Relaxed structures from a DFT study of atomic O adsorbed on Rh(211) precovered with 7.5 O per nm²

They can include metastable forms and reference structures, such as a clean host or a free molecule. Learned potentials proposed many of the starting structures, and made any amorphous part.

A slab (O9Rh72), relaxed in rev-vdW-DF2 with the first 36 atoms held:
81
Lattice="10.4379 0 0 -2.0876 10.227 0 0 0 22.5" pbc="T T F"
Rh 9.394 0.852 6
Rh 7.307 2.557 6
Rh 5.219 4.261 6
Rh 3.131 5.966 6
Rh 1.044 7.67 6
Rh -1.044 9.375 6
Rh 3.479 0 6.778
Rh 1.392 1.704 6.778
Rh -0.696 3.409 6.778
Rh 7.654 5.114 6.778
Rh 5.567 6.818 6.778
Rh 3.479 8.523 6.778
Rh 5.915 0.852 7.556
Rh 3.827 2.557 7.556
Rh 1.74 4.261 7.556
Rh -0.348 5.966 7.556
Rh 8.002 7.67 7.556
Rh 5.915 9.375 7.556
Rh 0 0 8.334
Rh 8.35 1.704 8.334
Rh 6.263 3.409 8.334
Rh 4.175 5.114 8.334
Rh 2.088 6.818 8.334
Rh 0 8.523 8.334
Rh 2.436 0.852 9.112
Rh 0.348 2.557 9.112
Rh 8.698 4.261 9.112
Rh 6.611 5.966 9.112
Rh 4.523 7.67 9.112
Rh 2.436 9.375 9.112
Rh 6.959 0 9.89
Rh 4.871 1.704 9.89
Rh 2.783 3.409 9.89
Rh 0.696 5.114 9.89
Rh -1.392 6.818 9.89
Rh 6.959 8.523 9.89
Rh 7.301 2.558 10.649
Rh 3.126 5.967 10.649
Rh -1.049 9.376 10.649
Rh 9.39 0.845 10.668
Rh 5.215 4.255 10.667
Rh 1.04 7.663 10.668
Rh 1.396 1.681 11.386
Rh 9.739 3.388 11.429
Rh 7.658 5.09 11.386
Rh 5.563 6.797 11.429
Rh 3.483 8.499 11.386
Rh 1.388 10.206 11.429
Rh 3.823 2.543 12.142
Rh -0.352 5.952 12.142
Rh 5.911 9.361 12.142
Rh 5.912 0.85 12.187
Rh 1.736 4.259 12.187
Rh 8 7.668 12.186
Rh 8.317 1.711 13.045
Rh 4.141 5.119 13.046
Rh -0.033 8.529 13.046
Rh 6.226 3.389 13.086
Rh 2.052 6.799 13.088
Rh 8.314 10.208 13.088
Rh 0.408 2.553 13.69
Rh 6.67 5.964 13.691
Rh 2.495 9.372 13.691
Rh 2.514 0.817 13.816
Rh 8.779 4.227 13.816
Rh 4.601 7.635 13.815
O 0.715 0.907 14.701
Rh 3.739 3.027 14.701
O 6.977 4.316 14.7
Rh -0.437 6.437 14.701
O 2.802 7.726 14.702
Rh 5.826 9.846 14.7
Rh 5.726 1.25 14.795
Rh 1.551 4.659 14.796
Rh 7.814 8.068 14.796
O 7.663 1.497 14.939
O 3.489 4.905 14.939
O -0.686 8.315 14.94
O 3.836 1.202 15.323
O -0.339 4.612 15.324
O 5.924 8.021 15.322

A slab (O9Rh72), relaxed in rev-vdW-DF2 with the first 36 atoms held:
81
Lattice="10.4379 0 0 -2.0876 10.227 0 0 0 22.5" pbc="T T F"
Rh 9.394 0.852 6
Rh 7.307 2.557 6
Rh 5.219 4.261 6
Rh 3.131 5.966 6
Rh 1.044 7.67 6
Rh -1.044 9.375 6
Rh 3.479 0 6.778
Rh 1.392 1.704 6.778
Rh -0.696 3.409 6.778
Rh 7.654 5.114 6.778
Rh 5.567 6.818 6.778
Rh 3.479 8.523 6.778
Rh 5.915 0.852 7.556
Rh 3.827 2.557 7.556
Rh 1.74 4.261 7.556
Rh -0.348 5.966 7.556
Rh 8.002 7.67 7.556
Rh 5.915 9.375 7.556
Rh 0 0 8.334
Rh 8.35 1.704 8.334
Rh 6.263 3.409 8.334
Rh 4.175 5.114 8.334
Rh 2.088 6.818 8.334
Rh 0 8.523 8.334
Rh 2.436 0.852 9.112
Rh 0.348 2.557 9.112
Rh 8.698 4.261 9.112
Rh 6.611 5.966 9.112
Rh 4.523 7.67 9.112
Rh 2.436 9.375 9.112
Rh 6.959 0 9.89
Rh 4.871 1.704 9.89
Rh 2.783 3.409 9.89
Rh 0.696 5.114 9.89
Rh -1.392 6.818 9.89
Rh 6.959 8.523 9.89
Rh 5.21 4.254 10.614
Rh 3.116 5.973 10.638
Rh -1.058 9.365 10.627
Rh 9.373 0.874 10.663
Rh 7.284 2.556 10.671
Rh 1.023 7.663 10.697
Rh 1.402 1.697 11.423
Rh 7.651 5.1 11.388
Rh 5.575 6.808 11.437
Rh 3.469 8.517 11.417
Rh 1.378 10.205 11.412
Rh 9.722 3.39 11.454
Rh 3.827 2.553 12.144
Rh 5.928 0.812 12.171
Rh 1.742 4.27 12.202
Rh -0.328 5.939 12.185
Rh 8.013 7.667 12.182
Rh 5.936 9.355 12.18
Rh 10.423 0.066 12.925
Rh 4.155 5.137 12.884
Rh 6.178 3.481 13.007
Rh 8.3 1.746 13.102
Rh 2.054 6.772 13.051
Rh -0.089 8.568 13.053
Rh 0.353 2.496 13.719
Rh 8.71 4.246 13.747
Rh 6.651 5.982 13.744
Rh 2.501 0.872 13.758
Rh 4.556 7.57 13.795
Rh 2.432 9.325 13.839
Rh 5.039 1.6 14.604
Rh 3.089 3.496 14.618
Rh 7.294 8.624 14.643
Rh 5.103 10.099 14.634
Rh 0.837 5.025 14.703
Rh -1.368 6.702 14.677
O 2.775 7.575 14.698
O 7.135 1.748 14.837
O 5.035 3.582 14.763
O -1.184 8.688 14.775
O 3.713 0.288 15.232
O 7.837 5.239 15.199
O 1.277 3.231 15.302
O 5.499 8.365 15.374
O 0.248 6.425 15.714

A slab (O8Rh72), relaxed in rev-vdW-DF2 with the first 36 atoms held:
80
Lattice="10.4379 0 0 -2.0876 10.227 0 0 0 22.5" pbc="T T F"
Rh 9.394 0.852 6
Rh 7.307 2.557 6
Rh 5.219 4.261 6
Rh 3.131 5.966 6
Rh 1.044 7.67 6
Rh -1.044 9.375 6
Rh 3.479 0 6.778
Rh 1.392 1.704 6.778
Rh -0.696 3.409 6.778
Rh 7.654 5.114 6.778
Rh 5.567 6.818 6.778
Rh 3.479 8.523 6.778
Rh 5.915 0.852 7.556
Rh 3.827 2.557 7.556
Rh 1.74 4.261 7.556
Rh -0.348 5.966 7.556
Rh 8.002 7.67 7.556
Rh 5.915 9.375 7.556
Rh 0 0 8.334
Rh 8.35 1.704 8.334
Rh 6.263 3.409 8.334
Rh 4.175 5.114 8.334
Rh 2.088 6.818 8.334
Rh 0 8.523 8.334
Rh 2.436 0.852 9.112
Rh 0.348 2.557 9.112
Rh 8.698 4.261 9.112
Rh 6.611 5.966 9.112
Rh 4.523 7.67 9.112
Rh 2.436 9.375 9.112
Rh 6.959 0 9.89
Rh 4.871 1.704 9.89
Rh 2.783 3.409 9.89
Rh 0.696 5.114 9.89
Rh -1.392 6.818 9.89
Rh 6.959 8.523 9.89
Rh 5.205 4.253 10.622
Rh 3.118 5.972 10.626
Rh -1.062 9.366 10.632
Rh 9.374 0.868 10.674
Rh 7.281 2.549 10.677
Rh 1.014 7.665 10.681
Rh 1.398 1.69 11.431
Rh 7.646 5.096 11.388
Rh 5.577 6.805 11.418
Rh 3.465 8.514 11.433
Rh 1.379 10.206 11.396
Rh 9.719 3.39 11.458
Rh 5.929 0.816 12.165
Rh 3.823 2.556 12.153
Rh 1.745 4.279 12.202
Rh -0.316 5.948 12.185
Rh 8.008 7.662 12.171
Rh 5.933 9.367 12.167
Rh 10.421 0.056 12.95
Rh 4.145 5.158 12.903
Rh 6.175 3.477 13.008
Rh 2.097 6.821 12.985
Rh 8.299 1.743 13.131
Rh -0.082 8.553 13.052
Rh 0.35 2.505 13.726
Rh 8.715 4.258 13.749
Rh 6.641 5.965 13.739
Rh 4.512 7.593 13.709
Rh 2.508 0.875 13.759
Rh 2.424 9.311 13.751
Rh 5.037 1.583 14.611
Rh 3.097 3.511 14.625
Rh 7.174 8.561 14.603
Rh 5.008 10.061 14.631
Rh 0.897 5.117 14.67
Rh -1.361 6.722 14.663
O -1.305 8.746 14.723
O 5.042 3.558 14.767
O 7.136 1.712 14.854
O 3.741 0.197 15.189
O 7.845 5.271 15.2
O 1.267 3.307 15.272
O 5.36 8.289 15.344
O 0.38 6.643 15.535
